Relaxed surfaces of B12Ti2Mg3Al (P6mm)

Miller indices refer to the conventional cell with roughly a = 3.0 Å, c = 20.3 Å. A slab's termination, or an adsorbate's site, needn't be the most stable one. Unless it was free, the lattice is the bulk crystal's, which may come from another functional.

A (0001) slab (1 Al, 12 B, 3 Mg and 2 Ti atoms), relaxed in r2SCAN with the first 9 atoms held:
18
Lattice="3.0368 0 0 -1.5184 2.6299 0 0 0 33.1548" pbc="T T F"
B 1.518 0.877 12.652
B 0 1.753 12.652
Ti 0 0 14.261
B 1.518 0.877 15.855
B 0 1.753 15.855
Ti 0 0 17.448
B 1.518 0.877 19.059
B 0 1.753 19.059
Mg 0 0 20.854
Mg 0 0 7.385
B 1.518 0.877 9.092
B 0 1.753 9.092
Mg 0 0 10.847
B 1.518 0.877 22.648
B 0 1.753 22.648
Al 0 0 24.269
B 1.518 0.877 25.754
B 0 1.753 25.754

A (0001) slab (2 Al, 24 B, 6 Mg and 4 Ti atoms), relaxed in r2SCAN with the first 22 atoms held:
36
Lattice="3.0368 0 0 0 5.2599 0 0 0 34.9785" pbc="T T F"
B 1.518 0.877 12.301
B 0 1.753 12.301
B 0 3.507 12.301
B 1.518 4.383 12.301
Mg 0 0 14.125
Mg 1.518 2.63 14.125
B 1.518 0.877 15.856
B 0 1.753 15.856
B 0 3.507 15.856
B 1.518 4.383 15.856
Mg 0 0 17.605
Mg 1.518 2.63 17.605
B 1.518 0.877 19.426
B 0 1.753 19.426
B 0 3.507 19.426
B 1.518 4.383 19.426
Ti 0 0 21.036
Ti 1.518 2.63 21.036
B 1.518 0.877 22.629
B 0 1.753 22.629
B 0 3.507 22.629
B 1.518 4.383 22.629
Mg 0 0 7.486
B 1.518 0.898 9.165
B 0 1.759 9.177
B 0 3.501 9.177
B 1.518 4.361 9.165
Al 0 0 10.73
Al 1.518 2.63 10.695
Ti 0 0 24.247
Ti 1.518 2.63 24.243
B 1.518 0.865 25.802
B 0 1.732 25.811
B 0 3.528 25.811
B 1.518 4.395 25.802
Mg 1.518 2.63 27.439
